Relaxed structures from a DFT study of these cases:
- bulk wurtzite Al0.67Sc0.33N; ordered alloy with zigzag chains of the rarer cation, stress-free
- bulk hcp Ru; stress-free
- a shorted capacitor of wurtzite Al0.67Sc0.33N (0001) between Ru(0001) electrodes; 8 cation planes thick, ordered alloy with zigzag chains of the rarer cation, hcp Ru strained to fit the film, abrupt single-domain model

They can include metastable forms, forms that only their symmetry keeps from distorting, and reference structures, such as a clean host or a free molecule. Many lattices were held, and may come from another functional. Learned potentials proposed many of the starting structures, and made any amorphous part.

An electrode's bulk crystal (Ru), relaxed in r2SCAN+rVV10 with the lattice free:
{"group": "P6_3/mmc", "cell": {"a": 2.699, "c": 4.255}, "sites": [["Ru", "2c", "1/3", "2/3", 0.25]]}

A periodic stack of film and electrode (48 Al, 72 N, 78 Ru and 24 Sc atoms), relaxed in r2SCAN+rVV10 with its third lattice vector free:
222
Lattice="0 9.8101 0 -8.4546 4.9051 0 -1.8572 4.3947 33.027" pbc="T T T"
Al -8.432 11.442 0.027
Al -5.676 13.057 0.012
N -2.713 1.817 1.808
N -5.524 6.663 1.788
N -8.327 7.918 1.803
N -2.772 7.995 1.831
N -8.378 11.562 1.908
N -5.555 12.932 1.892
N -2.937 4.9 2.043
N -5.796 9.783 2.086
N -0.21 9.765 2.08
Sc -0.839 4.84 2.348
Sc -6.557 4.893 2.343
Sc -3.693 9.816 2.334
Al -0.964 1.649 2.472
Al -3.768 3.233 2.459
Al -3.776 6.554 2.466
Al -6.571 8.08 2.457
Al -0.994 8.08 2.475
Al -6.595 11.479 2.484
N -1.042 1.763 4.34
N -3.843 3.109 4.337
N -3.867 6.66 4.337
N -6.673 7.978 4.327
N -1.059 7.984 4.349
N -6.667 11.571 4.358
N -6.452 4.879 4.511
N -0.781 4.864 4.512
N -3.613 9.793 4.503
Sc -2.871 4.886 4.847
Sc -5.707 9.777 4.825
Sc -8.543 14.678 4.839
Al -2.83 8.106 4.949
Al -8.45 11.456 4.941
Al -5.628 13.019 4.939
Al -5.638 6.545 4.953
Al -8.443 8.093 4.953
Al -2.816 11.471 4.951
N -5.561 6.652 6.827
N -8.372 7.996 6.827
N -2.752 8.006 6.827
N -8.382 11.562 6.823
N -2.742 11.569 6.827
N -5.556 12.915 6.822
N -2.964 4.883 7.003
N -5.792 9.781 6.99
N -8.618 14.685 6.998
Sc -6.533 4.876 7.345
Sc -0.88 4.874 7.35
Sc -3.711 9.789 7.345
Al -0.962 1.649 7.428
Al -3.778 3.208 7.428
Al -3.782 6.556 7.431
Al -6.593 8.104 7.427
Al -0.968 8.103 7.425
Al -6.596 11.462 7.417
N -1.034 1.75 9.308
N -3.856 6.656 9.309
N -6.67 8.007 9.305
N -1.039 8.004 9.306
N -6.671 11.562 9.299
N -3.852 12.916 9.308
N -6.448 4.88 9.505
N -0.805 4.876 9.507
N -3.631 9.787 9.5
Sc -2.893 4.882 9.848
Sc -5.717 9.785 9.847
Sc -8.535 14.686 9.849
Al -5.635 6.563 9.913
Al -8.447 8.098 9.914
Al -2.819 8.104 9.91
Al -8.449 11.467 9.908
Al -2.814 11.467 9.91
Al -5.634 13.007 9.908
N -5.556 6.668 11.79
N -8.367 7.997 11.791
N -2.74 8.007 11.786
N -8.372 11.57 11.785
N -2.734 11.567 11.786
N -5.554 12.903 11.785
N -2.97 4.884 12.016
N -5.795 9.784 12.011
N -8.604 14.689 12.016
Sc -0.863 4.877 12.311
Sc -3.696 9.788 12.32
Sc -6.499 14.691 12.313
Al -3.785 6.578 12.408
Al -6.6 8.096 12.421
Al -0.967 8.093 12.403
Al -6.601 11.475 12.409
Al -0.964 11.476 12.409
Al -3.781 12.997 12.401
N -3.869 6.69 14.284
N -6.68 7.991 14.307
N -1.053 7.982 14.275
N -6.682 11.583 14.283
N -1.045 11.585 14.286
N -3.863 12.89 14.272
N -9.234 9.774 14.464
N -3.624 9.793 14.471
N -6.408 14.698 14.47
Sc -2.892 4.883 14.719
Sc -8.522 14.686 14.727
Sc -5.721 9.792 14.782
Al -5.626 6.565 14.92
Al -8.454 8.099 14.92
Al -2.82 8.116 14.901
Al -8.457 11.461 14.896
Al -2.817 11.468 14.899
Al -5.627 13.012 14.894
N -2.997 4.885 16.81
N -5.554 6.673 16.836
N -8.384 7.987 16.834
N -2.754 8.027 16.785
N -8.398 11.557 16.777
N -2.745 11.577 16.786
N -5.558 12.894 16.779
N -8.607 14.686 16.812
N -5.833 9.787 16.926
Sc -9.41 9.781 17.316
Sc -3.746 9.808 17.337
Sc -6.55 14.672 17.309
Al -3.746 6.537 17.387
Al -6.597 8.129 17.424
Al -6.617 11.45 17.409
Al -9.404 13.05 17.371
Al -3.768 13.053 17.395
Al -9.407 16.306 17.39
Ru -5.465 6.963 19.826
Ru -8.12 7.742 19.84
Ru -6.113 9.666 19.798
Ru -2.259 3.578 19.922
Ru -2.865 6.232 19.926
Ru -3.498 8.871 19.946
Ru -1.582 10.759 19.933
Ru -4.177 11.557 19.929
Ru -6.79 12.284 19.932
Ru -4.806 14.136 19.919
Ru -7.456 14.892 19.944
Ru -8.746 10.416 19.953
Ru -9.386 13.028 19.975
Ru -6.565 8.123 21.903
Ru -3.313 4.726 21.984
Ru -1.356 6.613 22.032
Ru -3.973 7.343 21.979
Ru -9.157 8.881 21.967
Ru -2.013 9.245 22.034
Ru -4.618 9.987 21.958
Ru -7.196 10.765 21.98
Ru -2.658 11.887 21.983
Ru -5.271 12.648 21.988
Ru -7.87 13.408 22.042
Ru -5.934 15.298 21.958
Ru -8.525 16.056 21.988
Ru -2.886 6.243 24.099
Ru -5.492 7.005 24.073
Ru -8.073 7.758 24.076
Ru -3.535 8.876 24.094
Ru -6.136 9.627 24.079
Ru -8.728 10.395 24.094
Ru -1.577 10.775 24.104
Ru -4.179 11.519 24.083
Ru -6.778 12.271 24.099
Ru -9.387 13.038 24.116
Ru -2.227 13.413 24.085
Ru -4.835 14.171 24.082
Ru -7.436 14.931 24.099
Ru -3.309 4.716 26.245
Ru -3.981 7.368 26.239
Ru -6.581 8.103 26.245
Ru -9.161 8.865 26.247
Ru -4.611 10.004 26.238
Ru -7.229 10.749 26.238
Ru -5.255 12.659 26.228
Ru -5.921 15.284 26.24
Ru -2.029 9.267 26.261
Ru -9.819 11.521 26.254
Ru -2.651 11.9 26.253
Ru -7.886 13.415 26.253
Ru -8.523 16.05 26.262
Ru -2.876 6.247 28.345
Ru -6.139 9.606 28.324
Ru -4.156 11.549 28.335
Ru -6.784 12.285 28.305
Ru -5.49 6.975 28.376
Ru -8.076 7.736 28.405
Ru -3.544 8.881 28.383
Ru -8.752 10.388 28.372
Ru -9.419 13.049 28.383
Ru -2.195 13.415 28.407
Ru -4.825 14.167 28.355
Ru -7.438 14.919 28.387
Ru -10.038 15.675 28.414
Ru -4.684 10.121 30.331
Ru -7.151 10.767 30.294
Ru -5.298 12.639 30.319
Ru -3.96 7.308 30.398
Ru -6.458 8.057 30.424
Ru -2.691 11.973 30.444
Ru -7.925 13.292 30.363
Ru -3.285 14.615 30.372
Ru -5.884 15.196 30.441
Ru -9.026 8.924 30.487
Ru -2.14 9.28 30.5
Ru -9.817 11.548 30.451
Ru -8.519 16.028 30.47
N -2.943 6.18 32.204
N -5.726 11.067 32.155
N -8.522 12.359 32.259
N -5.759 7.583 32.419
N -2.929 12.316 32.481
N -8.521 15.984 32.53
N -8.423 9.261 32.708
N -2.554 9.251 32.717
N -5.501 14.227 32.693
Sc -4.665 9.285 32.895
Sc -2.026 14.148 32.935
Sc -7.584 14.205 32.932
Al -4.715 6.097 32.964
Al -7.523 10.906 32.953
Al -10.282 12.484 32.97
Al -4.709 12.513 32.989
